Relaxed surfaces of Ti7NiN8 (Fm-3m)

Miller indices refer to the conventional cell with roughly a = 8.4 Å. A slab's termination, or an adsorbate's site, needn't be the most stable one. Unless it was free, the lattice is the bulk crystal's, which may come from another functional.

A (100) slab (24 N, 3 Ni and 21 Ti atoms, net moment 3.5 μB), relaxed in r2SCAN with the first 16 atoms held:
48
Lattice="5.9794 0 0 0 5.9794 0 0 0 25.2836" pbc="T T F"
N 0 0 11.605
N 2.99 0 11.591
Ti 1.495 1.495 11.591
Ti 4.485 1.495 11.591
N 0 2.99 11.591
N 2.99 2.99 11.578
Ti 1.495 4.485 11.591
Ti 4.485 4.485 11.591
Ti 0 0 13.705
Ti 2.99 0 13.705
N 1.485 1.485 13.705
N 4.494 1.485 13.705
Ti 0 2.99 13.705
Ni 2.99 2.99 13.705
N 1.485 4.494 13.705
N 4.494 4.494 13.705
N 0 0 7.05
N 2.99 0 7.342
N 0 2.99 7.342
N 2.99 2.99 7.362
Ti 1.48 1.48 7.482
Ti 4.499 1.48 7.482
Ti 1.48 4.499 7.482
Ti 4.499 4.499 7.482
Ni 0 0 8.927
Ti 2.99 0 9.502
N 1.521 1.521 9.483
N 4.458 1.521 9.483
Ti 0 2.99 9.502
Ti 2.99 2.99 9.482
N 1.521 4.458 9.483
N 4.458 4.458 9.483
N 0 0 15.76
N 2.99 0 15.838
Ti 1.457 1.457 15.836
Ti 4.523 1.457 15.836
N 0 2.99 15.838
Ti 1.457 4.523 15.836
Ti 4.523 4.523 15.836
N 2.99 2.99 15.883
Ti 2.99 0 17.825
Ti 0 2.99 17.825
Ni 0 0 17.866
Ti 2.99 2.99 17.851
N 1.542 1.542 17.958
N 4.437 1.542 17.958
N 1.542 4.437 17.958
N 4.437 4.437 17.958
